Relaxed point defects in Re3W4Mo4Si22 (C2/m)

Each is one defect in a periodic cell, named by the atoms that it adds and removes. Nearby atoms may have rearranged, and its site needn't be the most stable one. Unless it was free, the lattice is the bulk crystal's, which may come from another functional.

One interstitial H atom (HMo8Re6Si44W8), relaxed in r2SCAN with the lattice free:
67
Lattice="0 7.807 0 6.2736 -11.7105 6.9001 3.7741 23.4209 -13.8082" pbc="T T T"
Si 4.533 18.179 -10.717
Si 4.412 20.827 -10.684
W 4.411 23.423 -10.694
Si 6.301 16.89 -9.407
W 6.285 19.512 -9.424
Si 6.283 22.12 -9.425
Si 3.155 16.89 -8.77
Mo 3.126 19.516 -8.773
Si 3.149 22.119 -8.794
Re 8.177 15.606 -8.154
Si 8.166 18.217 -8.171
Si 8.167 20.808 -8.17
Si 5.032 13.006 -7.543
Mo 5.024 15.607 -7.531
Si 5.032 18.211 -7.541
Mo 6.914 11.704 -6.299
Si 6.906 14.307 -6.289
Si 6.905 16.91 -6.287
Re 3.761 11.702 -5.676
Si 3.772 14.314 -5.659
Si 3.771 16.904 -5.659
Si 8.783 12.987 -5.06
Mo 8.811 15.613 -5.057
Si 8.789 10.409 -5.035
W 5.652 7.801 -4.406
Si 5.655 10.41 -4.405
Si 5.637 12.987 -4.423
W 2.518 7.8 -3.791
Si 2.505 10.411 -3.778
Si 2.503 12.996 -3.778
H 9.106 6.927 -3.465
Si 7.405 6.469 -3.113
Si 7.526 9.117 -3.146
W 7.527 11.713 -3.136
Si 4.382 6.503 -2.527
Si 4.387 9.097 -2.526
W 4.394 11.704 -2.524
Mo 1.244 3.897 -1.876
Si 1.265 6.502 -1.893
Si 1.265 9.098 -1.893
Si 6.269 2.603 -1.265
Re 6.282 7.801 -1.256
Si 6.259 5.178 -1.241
Si 3.147 2.599 -0.643
Si 3.147 5.197 -0.643
Mo 3.141 7.799 -0.635
Si 8.156 1.29 -0.009
Si 0.007 2.603 -0.013
Re 8.158 3.898 -0.01
Si 0.007 5.193 -0.013
Si 8.156 6.506 -0.009
Re 0.006 7.801 -0.011
Si 5.017 1.294 0.622
Mo 5.023 3.896 0.613
Si 5.017 6.503 0.621
Si 1.895 -1.301 1.243
Si 1.904 1.275 1.22
Re 1.882 3.898 1.234
Si 6.899 -2.612 1.871
Mo 6.92 -0.006 1.854
Si 6.899 2.599 1.871
Si 3.776 -2.613 2.504
W 3.769 -0.007 2.502
Si 3.782 2.599 2.505
W 5.646 -3.91 3.77
Si 5.659 -1.299 3.756
Si 5.66 1.286 3.757
